Relaxed point defects in Rb2ZnGeTe4 (C2/c)

Each is one defect in a periodic cell, named by the atoms that it adds and removes. Nearby atoms may have rearranged, and its site needn't be the most stable one. Unless it was free, the lattice is the bulk crystal's, which may come from another functional.

One interstitial Ge atom (Ge9Rb16Te32Zn8, charge +2), loosely relaxed in r2SCAN:
65
Lattice="0 -11.8865 0 -12.0687 0 0.0522 3.0963 0 -16.9541" pbc="T T T"
Rb -7.822 -11.711 -15.751
Te 1.845 -9.286 -15.734
Te -6.358 -7.204 -15.664
Te -3.568 -3.872 -15.632
Te -0.562 -0.913 -15.615
Rb -3.521 -9.987 -15.24
Rb 2.144 -3.702 -15.242
Rb -0.663 -6.621 -14.98
Ge -5.27 -1.849 -14.794
Ge 0.657 -10.989 -14.173
Ge -5.178 -5.441 -14.237
Zn -8.382 -8.115 -13.988
Zn -1.998 -2.291 -13.843
Te -6.765 -3.601 -13.229
Te -6.746 -9.807 -12.759
Te 2.243 -0.777 -12.841
Te -3.697 -6.894 -12.682
Te -3.797 -0.801 -12.694
Te -0.857 -9.615 -12.631
Te -9.688 -6.376 -12.622
Te -0.616 -3.811 -12.308
Zn 0.904 -8.04 -11.348
Ge -8.304 -11.164 -11.236
Zn -5.279 -2.397 -11.218
Ge -2.337 -5.284 -11.077
Rb -3.981 -9.984 -10.157
Rb -6.928 -6.959 -10.212
Rb -0.501 -0.568 -10.202
Rb -9.762 -3.806 -10.044
Te -7.085 -1.069 -9.777
Te -9.79 -9.745 -9.67
Te -1.035 -7.041 -9.695
Te -4.181 -4.163 -9.64
Te -4.922 -7.969 -7.25
Te -7.82 -4.828 -7.186
Te 0.937 -2.104 -7.187
Te -1.962 -10.945 -7.134
Rb -4.958 -2.012 -6.668
Rb 0.744 -8.259 -6.648
Rb -8.26 -11.258 -6.497
Rb -2.102 -5.171 -6.507
Ge -6.628 -6.676 -5.791
Ge -0.662 -0.768 -5.652
Zn -3.751 -9.65 -5.514
Zn -9.729 -3.769 -5.524
Te -8.275 -8.133 -4.475
Te -5.233 -11.302 -4.251
Te -11.202 -5.454 -4.292
Te -5.198 -5.124 -4.217
Te -2.19 -2.203 -4.177
Te -2.131 -8.15 -4.054
Te -8.093 -2.248 -4.117
Te -11.287 -11.156 -3.984
Zn -6.668 -9.61 -2.979
Zn -0.53 -3.833 -2.926
Ge -3.752 -6.704 -2.691
Ge -9.675 -0.884 -2.641
Rb -8.267 -5.318 -1.97
Rb -2.517 -11.027 -1.88
Rb -11.319 -8.025 -1.786
Rb -5.22 -2.162 -1.838
Te -8.47 -10.881 -1.307
Te -2.451 -4.969 -1.27
Te -5.39 -8.026 -1.182
Te -10.974 -2.532 -1.098

One interstitial Ge atom (Ge9Rb16Te32Zn8, charge +1, atomic moments summing to 0.6 μB), loosely relaxed in r2SCAN:
65
Lattice="0 -11.8865 0 -12.0687 0 0.0522 3.0963 0 -16.9541" pbc="T T T"
Rb -7.76 -11.739 -15.668
Te 1.912 -9.284 -15.733
Te -6.427 -7.3 -15.69
Te -3.393 -3.752 -15.69
Te -0.579 -0.88 -15.598
Rb -3.587 -10.02 -15.198
Rb 2.135 -3.705 -15.197
Rb -0.694 -6.621 -14.955
Ge -5.171 -1.862 -14.773
Ge -5.153 -5.431 -14.337
Ge 0.677 -10.969 -14.188
Zn -8.371 -8.114 -13.989
Zn -1.988 -2.276 -13.844
Te -6.765 -3.549 -13.241
Te 2.233 -0.766 -12.816
Te -6.745 -9.805 -12.714
Te -0.86 -9.6 -12.66
Te -3.73 -6.926 -12.647
Te -9.703 -6.398 -12.617
Te -3.766 -0.799 -12.624
Te -0.621 -3.809 -12.297
Zn 0.879 -8.057 -11.348
Ge -8.304 -11.17 -11.207
Zn -5.317 -2.406 -11.229
Ge -2.356 -5.308 -11.097
Rb -6.884 -6.903 -10.279
Rb -3.933 -9.917 -10.198
Rb -0.528 -0.576 -10.245
Rb -9.737 -3.787 -10.089
Te -9.799 -9.736 -9.657
Te -0.993 -6.99 -9.665
Te -7.082 -1.064 -9.735
Te -4.158 -4.141 -9.633
Te -4.956 -7.991 -7.261
Te -7.835 -4.843 -7.195
Te 0.932 -2.119 -7.203
Te -1.972 -10.958 -7.148
Rb 0.746 -8.258 -6.66
Rb -4.968 -2.023 -6.683
Rb -8.264 -11.254 -6.499
Rb -2.111 -5.173 -6.517
Ge -6.639 -6.682 -5.793
Ge -0.667 -0.78 -5.669
Zn -3.771 -9.671 -5.534
Zn -9.735 -3.783 -5.533
Te -8.28 -8.125 -4.458
Te -11.203 -5.457 -4.282
Te -5.237 -11.317 -4.247
Te -5.211 -5.132 -4.209
Te -2.2 -2.207 -4.189
Te -2.146 -8.165 -4.075
Te -8.101 -2.265 -4.116
Te -11.302 -11.162 -4.003
Zn -6.672 -9.615 -2.978
Zn -0.541 -3.834 -2.926
Ge -3.753 -6.718 -2.69
Ge -9.69 -0.889 -2.653
Rb -2.518 -11.026 -1.852
Rb -8.273 -5.317 -1.883
Rb -11.343 -8.042 -1.792
Rb -5.203 -2.159 -1.841
Te -8.511 -10.859 -1.341
Te -2.448 -4.984 -1.27
Te -5.382 -8.047 -1.176
Te -11.01 -2.511 -1.101

Te in place of one Rb atom (Ge8Rb15Te33Zn8, charge +1), relaxed in r2SCAN:
64
Lattice="0 -11.8865 0 -12.0687 0 0.0522 3.0963 0 -16.9541" pbc="T T T"
Te 2.799 -10.073 -15.919
Te -3.885 -3.537 -15.664
Te -0.232 -1.261 -15.725
Te -6.497 -6.888 -15.563
Rb 2.54 -4.084 -15.374
Rb -1.148 -6.294 -15.349
Rb -6.489 -0.704 -15.124
Ge 1 -11.234 -14.492
Te -3.196 -10.48 -14.153
Ge -5.28 -5.119 -14.136
Zn -2.139 -2.306 -14.073
Zn -8.196 -8.405 -14.042
Te -0.733 -9.469 -13.408
Te 2.055 -6.873 -13.027
Te -6.924 -3.709 -12.737
Te 2.295 -0.827 -12.739
Te -3.745 -6.656 -12.647
Te -0.536 -3.806 -12.649
Te -6.582 -9.831 -12.492
Te -3.367 -0.728 -12.323
Ge -8.331 -11.133 -11.169
Ge -2.222 -5.086 -11.216
Zn -5.418 -2.236 -11.21
Zn 0.889 -8.048 -11.122
Rb -7.04 -6.821 -10.344
Rb -3.664 -9.587 -10.229
Rb -9.931 -4.039 -10.189
Rb -0.48 -0.644 -10.164
Te -0.997 -6.853 -9.692
Te -3.539 -3.388 -9.73
Te -7.219 -1.047 -9.662
Te -9.945 -9.813 -9.583
Te -5.054 -7.912 -7.322
Te 0.937 -2.13 -7.26
Te -1.905 -10.778 -7.219
Te -8.083 -4.928 -7.182
Rb 0.807 -7.967 -6.614
Rb -5.299 -2.209 -6.637
Rb -8.31 -11.251 -6.45
Rb -2.158 -5.174 -6.473
Ge -6.725 -6.663 -5.789
Ge -0.694 -0.721 -5.803
Zn -3.778 -9.592 -5.585
Zn -9.85 -3.721 -5.444
Te -5.258 -11.301 -4.385
Te -8.32 -8.124 -4.415
Te -2.315 -2.132 -4.412
Te 0.749 -11.057 -4.241
Te -5.316 -5.101 -4.21
Te -2.163 -8.083 -4.106
Te -11.299 -5.346 -4.105
Te -8.234 -2.23 -3.979
Zn -6.708 -9.686 -3.002
Zn -0.687 -3.616 -2.94
Ge -3.833 -6.709 -2.718
Ge -9.841 -0.728 -2.641
Rb -2.401 -11.11 -1.969
Rb -8.253 -5.342 -1.856
Rb -11.291 -8.069 -1.779
Rb -5.435 -1.881 -1.732
Te -2.688 -4.788 -1.376
Te -8.506 -10.861 -1.275
Te -5.311 -8.211 -1.225
Te -11.475 -2.027 -1.113

Te in place of one Rb atom (Ge8Rb15Te33Zn8, charge -1), loosely relaxed in r2SCAN:
64
Lattice="0 -11.8865 0 -12.0687 0 0.0522 3.0963 0 -16.9541" pbc="T T T"
Te 2.499 -9.814 -15.76
Te -3.441 -3.871 -15.718
Te -0.313 -1.095 -15.651
Te -6.375 -7.015 -15.524
Te -4.482 -8.963 -15.404
Rb 2.304 -3.742 -15.17
Rb -0.658 -6.706 -15.112
Rb -6.46 -0.579 -15.058
Ge 0.863 -11.144 -14.248
Ge -4.998 -5.163 -14.129
Zn -2.178 -2.195 -13.976
Zn -8.331 -8.342 -13.833
Te -0.797 -9.674 -12.957
Te -6.717 -3.734 -12.879
Te 2.323 -6.542 -12.751
Te -3.515 -6.835 -12.713
Te -9.713 -0.814 -12.657
Te -3.667 -0.55 -12.691
Te -6.618 -9.821 -12.501
Te -0.599 -3.727 -12.485
Zn 0.809 -8.198 -11.461
Zn -5.116 -2.181 -11.362
Ge -8.301 -11.125 -11.076
Ge -2.255 -5.15 -11.129
Rb -6.718 -6.671 -10.405
Rb -0.722 -0.647 -10.375
Rb -3.681 -9.751 -10.288
Rb -9.783 -3.88 -10.212
Te -0.933 -6.946 -9.752
Te -7.025 -1.076 -9.718
Te -9.978 -9.789 -9.608
Te -3.896 -3.835 -9.603
Te 0.912 -2.153 -7.292
Te -2.01 -10.871 -7.214
Te -5.112 -8.095 -7.245
Te -8.07 -5.026 -7.219
Rb 0.857 -8.027 -6.69
Rb -5.245 -2.104 -6.634
Rb -8.201 -11.19 -6.534
Rb -2.189 -5.284 -6.537
Ge -6.726 -6.711 -5.756
Ge -0.723 -0.774 -5.823
Zn -3.769 -9.664 -5.489
Zn -9.84 -3.795 -5.524
Te -8.307 -8.174 -4.359
Te -2.3 -2.206 -4.4
Te 0.759 -11.122 -4.292
Te -5.264 -5.114 -4.265
Te -5.244 -11.289 -4.167
Te -11.283 -5.405 -4.148
Te -8.207 -2.274 -4.113
Te -2.154 -8.147 -4.047
Zn -0.695 -3.733 -2.926
Zn -6.704 -9.655 -2.811
Ge -3.848 -6.734 -2.674
Ge -9.79 -0.788 -2.72
Rb -2.261 -11.239 -1.885
Rb -8.27 -5.262 -1.876
Rb -11.244 -8.18 -1.78
Rb -5.445 -1.963 -1.677
Te -8.575 -10.905 -1.262
Te -2.618 -4.838 -1.328
Te -11.382 -2.146 -1.179
Te -5.506 -7.984 -1.074

Te in place of one Rb atom (Ge8Rb15Te33Zn8, charge -3), loosely relaxed in r2SCAN:
64
Lattice="0 -11.8865 0 -12.0687 0 0.0522 3.0963 0 -16.9541" pbc="T T T"
Te 2.297 -9.593 -15.764
Te -7.127 -6.318 -15.76
Te -3.639 -3.737 -15.721
Te -0.294 -1.08 -15.637
Te -4.165 -9.188 -15.402
Rb -0.454 -6.786 -15.064
Rb 2.379 -3.802 -15.081
Rb -6.269 -0.702 -15.026
Ge -5.251 -5.237 -14.329
Ge 0.829 -11.087 -14.232
Zn -8.318 -8.052 -13.998
Zn -2.138 -2.277 -13.916
Te -3.645 -7.16 -13.324
Te -0.733 -9.672 -12.783
Te -6.63 -9.66 -12.68
Te -6.64 -3.733 -12.739
Te -9.64 -0.759 -12.734
Te -3.583 -0.595 -12.614
Te -9.707 -6.524 -12.45
Te -0.608 -3.838 -12.456
Zn 0.83 -8.178 -11.266
Ge -2.49 -5.341 -11.342
Zn -4.96 -2.27 -11.267
Ge -8.218 -11.041 -11.179
Rb -3.777 -9.748 -10.383
Rb -6.556 -6.638 -10.437
Rb -0.679 -0.742 -10.392
Rb -9.604 -3.638 -10.283
Te -1.127 -7.051 -9.763
Te -6.869 -0.892 -9.754
Te -9.861 -9.847 -9.555
Te -3.808 -3.877 -9.491
Te 0.838 -2.27 -7.308
Te -2.07 -10.943 -7.237
Te -5.163 -8.168 -7.235
Te -8.196 -5.152 -7.248
Rb 0.875 -7.996 -6.74
Rb -5.156 -2.05 -6.658
Rb -8.082 -11.135 -6.521
Rb -2.183 -5.323 -6.519
Ge -0.742 -0.817 -5.84
Ge -6.721 -6.702 -5.744
Zn -9.849 -3.825 -5.511
Zn -3.717 -9.613 -5.435
Te 0.763 -11.125 -4.365
Te -2.291 -2.24 -4.374
Te -8.281 -8.178 -4.321
Te -5.247 -5.072 -4.328
Te -5.196 -11.236 -4.074
Te -11.268 -5.432 -4.101
Te -8.189 -2.291 -4.135
Te -2.11 -8.104 -4.017
Zn -0.698 -3.776 -2.869
Ge -9.8 -0.793 -2.768
Zn -6.705 -9.638 -2.701
Ge -3.951 -6.786 -2.589
Rb -2.178 -11.275 -1.869
Rb -11.194 -8.228 -1.752
Rb -8.252 -5.28 -1.842
Rb -5.491 -1.937 -1.62
Te -8.591 -10.955 -1.25
Te -2.663 -4.798 -1.336
Te -11.349 -2.135 -1.194
Te -5.685 -8.091 -0.771

Te in place of one Rb atom (Ge8Rb15Te33Zn8, charge -2, atomic moments summing to 0.6 μB), relaxed in r2SCAN:
64
Lattice="0 -11.8865 0 -12.0687 0 0.0522 3.0963 0 -16.9541" pbc="T T T"
Te 2.502 -9.772 -15.771
Te -3.389 -3.737 -15.738
Te -6.603 -7.127 -15.613
Te -0.353 -1.13 -15.613
Te -4.516 -8.92 -15.515
Rb -0.731 -6.645 -15.068
Rb 2.324 -3.754 -15.142
Rb -6.428 -0.515 -15.02
Ge 0.85 -11.129 -14.282
Ge -5.05 -5.153 -14.252
Zn -2.2 -2.188 -13.91
Zn -8.356 -8.349 -13.833
Te -0.804 -9.657 -12.96
Te -6.741 -3.684 -12.885
Te -3.54 -6.772 -12.687
Te -9.703 -0.805 -12.687
Te -9.738 -6.553 -12.636
Te -3.665 -0.539 -12.589
Te -6.655 -9.769 -12.399
Te -0.605 -3.712 -12.407
Zn 0.803 -8.217 -11.432
Zn -5.128 -2.213 -11.336
Ge -2.246 -5.179 -11.069
Ge -8.322 -11.158 -11.044
Rb -6.66 -6.563 -10.441
Rb -0.676 -0.616 -10.398
Rb -3.624 -9.651 -10.325
Rb -9.701 -3.801 -10.268
Te -0.871 -6.936 -9.668
Te -7.013 -1.055 -9.651
Te -10.015 -9.841 -9.575
Te -3.902 -3.853 -9.542
Te -5.149 -8.135 -7.266
Te 0.873 -2.193 -7.331
Te -2.052 -10.932 -7.232
Te -8.079 -5.048 -7.238
Rb 0.852 -8.082 -6.665
Rb -5.19 -2.089 -6.647
Rb -8.172 -11.174 -6.535
Rb -2.183 -5.295 -6.539
Ge -6.722 -6.712 -5.765
Ge -0.729 -0.803 -5.835
Zn -9.84 -3.799 -5.561
Zn -3.782 -9.674 -5.509
Te -8.302 -8.164 -4.36
Te -2.289 -2.232 -4.383
Te 0.747 -11.144 -4.318
Te -5.249 -5.111 -4.29
Te -11.273 -5.417 -4.185
Te -8.183 -2.298 -4.152
Te -5.234 -11.287 -4.149
Te -2.141 -8.175 -4.085
Zn -0.66 -3.749 -2.925
Zn -6.705 -9.652 -2.803
Ge -9.762 -0.8 -2.756
Ge -3.839 -6.762 -2.696
Rb -2.226 -11.274 -1.841
Rb -11.284 -8.193 -1.84
Rb -8.289 -5.244 -1.802
Rb -5.4 -2.019 -1.732
Te -2.57 -4.886 -1.36
Te -8.577 -10.914 -1.271
Te -11.295 -2.203 -1.191
Te -5.531 -7.973 -1.073

Te in place of one Zn atom (Ge8Rb16Te33Zn7, charge +2), relaxed in r2SCAN:
64
Lattice="0 -11.8865 0 -12.0687 0 0.0522 3.0963 0 -16.9541" pbc="T T T"
Te 2.59 -10.009 -15.743
Te -6.231 -7.208 -15.654
Te -3.567 -3.814 -15.662
Te -0.543 -0.991 -15.607
Rb -3.471 -10.072 -15.347
Rb 2.191 -3.707 -15.061
Rb -0.61 -6.584 -14.953
Rb -6.656 -0.784 -14.883
Ge 0.864 -11.184 -14.217
Ge -5.138 -5.303 -14.228
Zn -8.19 -8.322 -14.002
Zn -2.322 -2.213 -13.881
Te -0.771 -9.683 -12.929
Te -6.813 -3.876 -12.909
Te -3.614 -6.881 -12.772
Te -9.691 -6.608 -12.815
Te 2.269 -0.9 -12.652
Te -0.684 -3.739 -12.469
Te -3.782 -0.603 -12.536
Te -6.649 -9.817 -12.443
Zn 0.919 -8.22 -11.511
Zn -5.25 -2.355 -11.372
Ge -2.279 -5.267 -11.173
Ge -8.297 -11.232 -11.093
Rb -6.829 -6.719 -10.416
Rb -0.733 -0.618 -10.396
Rb -3.682 -9.617 -10.24
Rb -9.927 -4.072 -10.22
Te -0.848 -6.972 -9.806
Te -4.015 -4.069 -9.663
Te -7.146 -1.231 -9.696
Te -9.885 -9.777 -9.649
Te -7.812 -4.647 -7.254
Te 0.942 -2.014 -7.346
Te -2.257 -11.026 -7.171
Te -5.704 -8.397 -7.039
Rb -1.963 -5.137 -6.862
Rb -4.95 -1.851 -6.871
Rb 0.649 -8.35 -6.815
Rb -8.323 -11.225 -6.54
Ge -0.724 -0.758 -5.818
Ge -6.806 -6.465 -5.713
Zn -9.605 -3.476 -5.649
Zn -3.894 -9.593 -5.507
Te -5.058 -4.888 -4.564
Te -10.994 -5.438 -4.546
Te -2.166 -2.362 -4.404
Te 0.64 -11.069 -4.245
Te -2.143 -8.11 -4.246
Te -8.7 -7.428 -4.071
Te -5.103 -11.258 -3.851
Te -8.181 -2.081 -3.921
Ge -3.585 -6.407 -3.002
Zn -0.413 -3.83 -3.004
Ge -9.992 -0.763 -2.653
Te -6.748 -9.441 -2.534
Rb -2.047 -11.404 -1.712
Rb -5.107 -2.472 -1.687
Rb -11.723 -7.825 -1.478
Rb -8.625 -4.831 -1.483
Te -2.168 -4.988 -1.4
Te -5.202 -7.379 -1.284
Te -11.396 -2.302 -1.151
Te -9.221 -10.786 -1.117

Rb in place of one Te atom (Ge8Rb17Te31Zn8, charge +1), relaxed in r2SCAN:
64
Lattice="0 -11.8865 0 -12.0687 0 0.0522 3.0963 0 -16.9541" pbc="T T T"
Rb -9.02 -4.629 -15.798
Te -3.142 -3.874 -15.771
Te 2.518 -9.583 -15.656
Te -6.241 -7.001 -15.731
Rb -3.573 -9.729 -15.181
Te 0.304 -1.204 -15.073
Rb -6.708 -0.502 -15.147
Rb -0.586 -6.606 -15.016
Ge -4.922 -5.17 -14.425
Zn -8.207 -7.926 -13.963
Zn -2.081 -2.151 -13.896
Ge 1.375 -10.994 -13.784
Te -6.614 -3.732 -13.179
Te -0.657 -9.715 -12.849
Te -3.722 -0.507 -12.773
Te -3.759 -6.768 -12.694
Te 2.28 -6.313 -12.672
Te -6.76 -9.599 -12.567
Rb -9.718 -2.554 -12.438
Te -0.819 -3.813 -12.247
Ge -8.726 -10.947 -11.587
Zn -5.301 -2.123 -11.525
Zn 0.715 -8.009 -11.41
Ge -2.517 -5.218 -10.979
Rb -6.82 -6.496 -10.383
Rb -0.879 -0.592 -10.269
Rb -4.013 -9.866 -10.201
Te -7.473 -1.006 -10.195
Te -10.002 -9.668 -9.721
Te -1.288 -7.135 -9.674
Te -4.225 -3.815 -9.646
Rb 1.398 -4.788 -9.449
Te 0.986 -1.955 -7.271
Te -2.023 -10.83 -7.181
Te -5.068 -7.961 -7.243
Te -7.918 -4.781 -7.158
Rb -5.244 -1.973 -6.691
Rb -8.22 -11.14 -6.641
Rb 0.653 -8.182 -6.624
Rb -2.322 -5.246 -6.491
Ge -6.729 -6.633 -5.771
Ge -0.719 -0.705 -5.772
Zn -3.784 -9.59 -5.497
Zn -9.815 -3.663 -5.506
Te -8.349 -8.106 -4.443
Te -2.319 -2.144 -4.393
Te 0.777 -5.337 -4.295
Te -5.235 -11.247 -4.206
Te 0.747 -11.037 -4.224
Te -5.291 -5.087 -4.205
Te -8.172 -2.166 -4.071
Te -2.172 -8.136 -3.962
Zn -0.688 -3.674 -2.987
Zn -6.718 -9.585 -2.948
Ge -3.82 -6.646 -2.673
Ge -9.79 -0.728 -2.705
Rb -8.256 -5.201 -1.916
Rb -11.179 -8.136 -1.803
Rb -2.249 -11.195 -1.738
Rb -5.305 -1.966 -1.728
Te -8.523 -10.839 -1.296
Te -2.631 -4.765 -1.336
Te -5.449 -7.967 -1.17
Te -11.422 -2.038 -1.195

Rb in place of one Te atom (Ge8Rb17Te31Zn8, charge +3), relaxed in r2SCAN:
64
Lattice="0 -11.8865 0 -12.0687 0 0.0522 3.0963 0 -16.9541" pbc="T T T"
Te -5.997 -7.208 -15.845
Te 2.023 -9.217 -15.676
Te -3.734 -3.805 -15.679
Te -0.506 -0.804 -15.6
Rb -3.389 -10.083 -15.389
Rb -1.059 -6.445 -15.374
Rb 2.173 -3.454 -15.414
Rb -6.446 -1.037 -15.211
Zn -7.691 -8.815 -14.724
Ge 0.774 -10.972 -14.151
Ge -5.143 -5.356 -14.174
Zn -2.241 -2.28 -13.988
Te -6.979 -4.028 -12.879
Te -0.881 -9.484 -12.787
Te 2.313 -0.681 -12.785
Te -0.491 -3.83 -12.66
Te -3.794 -0.675 -12.724
Te -3.611 -6.881 -12.622
Te -6.715 -9.505 -12.486
Rb -9.761 -6.931 -12.53
Zn -5.298 -2.348 -11.48
Ge -8.297 -11.085 -11.172
Ge -2.162 -5.186 -11.22
Zn 0.22 -8.791 -10.616
Rb -0.959 -0.906 -10.285
Rb -6.295 -6.389 -9.994
Rb -9.819 -3.612 -9.999
Rb -4.225 -10.254 -9.946
Te -7.038 -1.01 -9.804
Te -3.673 -3.7 -9.743
Te -9.613 -9.492 -9.556
Te -0.544 -6.526 -9.637
Te 0.987 -1.951 -7.262
Te -1.96 -10.794 -7.198
Te -5.066 -8.059 -7.19
Te -7.995 -4.864 -7.145
Rb 0.746 -8.085 -6.551
Rb -5.254 -2.114 -6.619
Rb -2.22 -5.244 -6.466
Rb -8.234 -11.189 -6.426
Ge -0.689 -0.675 -5.768
Ge -6.727 -6.677 -5.749
Zn -3.772 -9.672 -5.455
Zn -9.818 -3.612 -5.484
Te -8.358 -8.108 -4.398
Te -2.311 -2.14 -4.44
Te 0.786 -5.301 -4.302
Te -5.252 -11.322 -4.183
Te 0.714 -10.987 -4.199
Te -5.279 -5.094 -4.216
Te -2.155 -8.14 -4.037
Te -8.207 -2.131 -3.979
Zn -6.755 -9.645 -2.963
Zn -0.684 -3.661 -3.011
Ge -3.807 -6.696 -2.72
Ge -9.863 -0.681 -2.666
Rb -8.341 -5.213 -1.984
Rb -2.285 -11.171 -1.918
Rb -11.361 -7.917 -1.786
Rb -5.231 -2.161 -1.797
Te -8.679 -10.731 -1.253
Te -2.502 -4.919 -1.332
Te -5.438 -8.037 -1.239
Te -11.444 -2.078 -1.182

Rb in place of one Te atom (Ge8Rb17Te31Zn8, charge -1), relaxed in r2SCAN:
64
Lattice="0 -11.8865 0 -12.0687 0 0.0522 3.0963 0 -16.9541" pbc="T T T"
Te 2.237 -9.27 -15.855
Te -7.274 -6.31 -15.875
Te -0.833 -0.925 -15.746
Te -3.643 -3.606 -15.597
Rb 2.089 -3.267 -15.311
Rb -3.367 -10.118 -15.151
Rb -1.149 -6.283 -15.179
Zn -7.592 -8.612 -14.864
Rb -6.538 -0.857 -14.854
Ge 0.751 -11.09 -14.325
Ge -5.402 -5.146 -14.301
Zn -2.058 -2.305 -13.852
Te -4.004 -6.995 -12.886
Te -6.38 -9.322 -12.775
Te -0.739 -9.329 -12.82
Rb -9.665 -6.822 -12.839
Te -7.044 -3.783 -12.68
Te -3.665 -0.725 -12.572
Te -0.181 -3.733 -12.495
Te 1.981 -0.886 -12.54
Ge -8.249 -10.996 -11.49
Ge -2.227 -5.281 -11.442
Zn -5.272 -2.283 -11.251
Zn 0.381 -8.614 -10.662
Rb -3.712 -9.758 -10.313
Rb -6.354 -6.476 -10.166
Rb -1.028 -1.069 -10.217
Rb -9.396 -3.249 -9.965
Te -9.376 -9.187 -9.722
Te -3.717 -3.832 -9.684
Te -6.773 -0.568 -9.744
Te -1.016 -6.793 -9.514
Te -5.114 -8.133 -7.199
Te 0.773 -2.236 -7.199
Te -1.956 -10.92 -7.142
Te -8.056 -5.033 -7.125
Rb -5.175 -2.133 -6.788
Rb 0.834 -8.12 -6.703
Rb -8.216 -11.142 -6.633
Rb -2.202 -5.2 -6.467
Ge -6.727 -6.769 -5.715
Ge -0.735 -0.8 -5.672
Zn -3.785 -9.734 -5.492
Zn -9.871 -3.805 -5.466
Te -8.335 -8.2 -4.324
Te -5.266 -11.402 -4.246
Te -11.282 -5.471 -4.152
Te -5.297 -5.186 -4.175
Te -8.197 -2.233 -4.172
Te -2.298 -2.2 -4.198
Te -11.301 -11.128 -4.125
Te -2.167 -8.205 -4.062
Zn -6.714 -9.749 -2.92
Zn -0.643 -3.798 -2.886
Ge -3.787 -6.766 -2.685
Ge -9.758 -0.832 -2.682
Rb -11.203 -8.239 -1.873
Rb -2.447 -11.103 -1.755
Rb -8.346 -5.214 -1.782
Rb -5.39 -2.196 -1.789
Te -2.608 -4.915 -1.305
Te -8.502 -10.968 -1.237
Te -5.337 -8.189 -1.176
Te -11.136 -2.353 -1.132

Rb in place of one Te atom (Ge8Rb17Te31Zn8, charge -3), relaxed in r2SCAN:
64
Lattice="0 -11.8865 0 -12.0687 0 0.0522 3.0963 0 -16.9541" pbc="T T T"
Te 2.334 -9.415 -15.858
Te -7.297 -6.349 -15.881
Te -0.871 -0.884 -15.708
Te -3.615 -3.558 -15.633
Rb -1.162 -6.283 -15.352
Rb 2.084 -3.269 -15.188
Rb -3.36 -10.117 -15.056
Rb -6.425 -0.939 -15.117
Zn -7.444 -8.716 -14.983
Ge 0.743 -11.089 -14.32
Ge -5.403 -5.137 -14.349
Zn -2.082 -2.289 -13.836
Te -0.671 -9.225 -12.861
Te -4 -6.971 -12.867
Rb -9.576 -6.943 -12.933
Te -6.364 -9.311 -12.771
Te -7.037 -3.767 -12.689
Te -0.24 -3.727 -12.475
Te 1.893 -0.845 -12.477
Te -3.698 -0.734 -12.543
Ge -8.255 -10.996 -11.483
Ge -2.249 -5.273 -11.422
Zn -5.296 -2.288 -11.211
Zn 0.407 -8.564 -10.661
Rb -3.69 -9.716 -10.303
Rb -6.379 -6.483 -10.149
Rb -1.103 -1.15 -10.104
Rb -9.444 -3.31 -10.012
Te -9.367 -9.189 -9.699
Te -6.822 -0.598 -9.722
Te -3.734 -3.841 -9.648
Te -0.927 -6.703 -9.512
Te -2.019 -10.901 -7.227
Te -5.052 -8.096 -7.21
Te -8.044 -5.013 -7.215
Te 0.985 -2.048 -7.241
Rb -5.341 -2.245 -6.668
Rb 0.705 -8.25 -6.642
Rb -8.272 -11.275 -6.511
Rb -2.327 -5.423 -6.401
Ge -0.666 -0.708 -5.751
Ge -6.688 -6.701 -5.74
Zn -9.754 -3.708 -5.465
Zn -3.731 -9.668 -5.432
Te -8.34 -8.207 -4.481
Te -2.279 -2.242 -4.473
Te 0.799 -5.43 -4.388
Te -5.239 -11.381 -4.261
Te -11.298 -11.106 -4.114
Te -5.276 -5.199 -4.14
Te -8.177 -2.239 -3.977
Te -2.19 -8.226 -3.895
Zn -6.727 -9.725 -2.986
Zn -0.647 -3.798 -3.036
Ge -3.859 -6.785 -2.382
Ge -9.784 -0.765 -2.42
Rb -11.216 -8.158 -1.955
Rb -8.357 -5.286 -1.858
Rb -5.21 -2.264 -1.868
Rb -2.24 -11.351 -1.843
Te -2.352 -4.813 -1.28
Te -8.421 -10.624 -1.127
Te -5.804 -8.199 -1.063
Te -11.517 -2.343 -1.147

Rb in place of one Te atom (Ge8Rb17Te31Zn8, charge +2, atomic moments summing to 0.6 μB), relaxed in r2SCAN:
64
Lattice="0 -11.8865 0 -12.0687 0 0.0522 3.0963 0 -16.9541" pbc="T T T"
Te -6.021 -7.188 -15.84
Te 2.014 -9.152 -15.736
Te -3.704 -3.762 -15.67
Te -0.637 -0.813 -15.611
Rb 2.093 -3.329 -15.376
Rb -3.416 -10.069 -15.316
Rb -1.064 -6.446 -15.34
Rb -6.453 -1.048 -15.152
Zn -7.718 -8.822 -14.818
Ge 0.701 -10.936 -14.155
Ge -5.131 -5.338 -14.148
Zn -2.248 -2.272 -14.004
Te -7.02 -4.002 -12.845
Te -0.945 -9.431 -12.655
Te -3.802 -0.698 -12.698
Te 2.253 -0.669 -12.69
Te -6.715 -9.52 -12.581
Rb -9.71 -6.904 -12.641
Te -3.557 -6.9 -12.583
Te -0.492 -3.81 -12.647
Zn -5.316 -2.358 -11.456
Ge -8.275 -11.062 -11.189
Ge -2.124 -5.192 -11.189
Zn 0.296 -8.667 -10.597
Rb -0.97 -0.897 -10.309
Rb -4.096 -10.101 -10.101
Rb -9.723 -3.521 -10.056
Rb -6.304 -6.424 -10.039
Te -6.948 -0.897 -9.763
Te -3.683 -3.727 -9.727
Te -9.497 -9.355 -9.594
Te -0.405 -6.397 -9.598
Te 0.951 -1.986 -7.285
Te -2.029 -10.877 -7.195
Te -5.093 -8.111 -7.195
Te -7.965 -4.872 -7.164
Rb 0.694 -8.193 -6.555
Rb -5.194 -2.066 -6.643
Rb -8.217 -11.174 -6.452
Rb -2.242 -5.278 -6.482
Ge -6.73 -6.696 -5.753
Ge -0.704 -0.719 -5.76
Zn -9.819 -3.655 -5.525
Zn -3.804 -9.705 -5.443
Te -8.374 -8.117 -4.404
Te 0.783 -5.352 -4.358
Te -2.309 -2.184 -4.407
Te 0.701 -11.034 -4.182
Te -5.278 -5.113 -4.228
Te -5.267 -11.338 -4.132
Te -2.179 -8.178 -4.029
Te -8.199 -2.164 -4.038
Zn -0.679 -3.734 -3.018
Zn -6.79 -9.658 -2.932
Ge -3.824 -6.719 -2.71
Ge -9.842 -0.739 -2.68
Rb -8.368 -5.198 -1.96
Rb -2.281 -11.21 -1.853
Rb -11.366 -7.916 -1.781
Rb -5.242 -2.208 -1.79
Te -2.495 -4.955 -1.328
Te -8.706 -10.772 -1.247
Te -5.494 -8.005 -1.223
Te -11.345 -2.223 -1.194
